Crystal record: Sr2B4SnPbS12 (P-1)

Sr2B4SnPbS12 was built from SrB2PbO6 (R-3; itself a constructed crystal) by replacing O by S, then replacing 50% of the Pb by Sn in an ordered pattern.

The geometry is from PBEsol (VASP, 520 eV cutoff) under symmetry constraints. Single-point runs followed with the hybrid HSE06 (VASP). Values from the machine-learned potential SevenNet-l3i5+D3(BJ) follow a separate relaxation.

Computing times, on virtual CPUs of a shared Intel Xeon server
Method | k-points | One run
PBEsol (VASP) | 4×4×2 | not given
r2SCAN (GPAW) | 4×4×2 | 26 min on 8 CPUs
CAM-B3LYP (VASP) | 2×2×1 | not given
HSE06 (VASP) | 2×2×1 | not given
SevenNet-l3i5+D3(BJ) | n/a | under 1 s on 1 CPU
One run is the wall time to compute the 20-atom cell from scratch, at fixed geometry with those k-points, plus any analysis of its bands, orbitals and charges, which differs between methods.

Spin-orbit coupling is left out of the properties listed below, though the crystal holds Pb. The formation energy's elemental references include the S8 molecule.

Triclinic, P-1 (No. 2), with a = 6.067 Å, b = 7.856 Å, c = 10.630 Å, α = 103.5°, β = 90.2°, γ = 112.5°
B 2i (0.907, 0.300, 0.1385), 2i (0.386, 0.284, 0.6263)
S 2i (0.315, 0.715, 0.3821), 2i (0.188, 0.274, 0.1342), 2i (0.749, 0.318, 0.2812), 2i (0.249, 0.239, 0.7725), 2i (0.226, 0.278, 0.4801), 2i (0.244, 0.715, 0.0123)
Sr 2i (0.721, 0.002, 0.7438)
Sn 1g (0, 1/2, 1/2)
Pb 1e (1/2, 1/2, 0)

Band gap (eV): PBEsol gives 0.58, HSE06 gives 1.20
Formation energy (eV/atom): PBEsol gives −0.660, SevenNet-l3i5+D3(BJ) gives −0.788
Volume per atom (Å³): PBEsol gives 22.65, SevenNet-l3i5+D3(BJ) gives 22.41
Bulk modulus (GPa): SevenNet-l3i5+D3(BJ) gives 34

In PBEsol the gap is indirect; the valence edge is mainly S p; the conduction edge is mainly S p and Pb s. CAM-B3LYP typically makes a semiconductor's gap 2.5 eV too wide. The hybrid CAM-B3LYP in the program VASP disagrees on the band gap, giving 3.86 eV.

At 0 K, SevenNet-l3i5+D3(BJ) finds it unstable, with imaginary vibration at the zone centre (down to 27i cm⁻¹).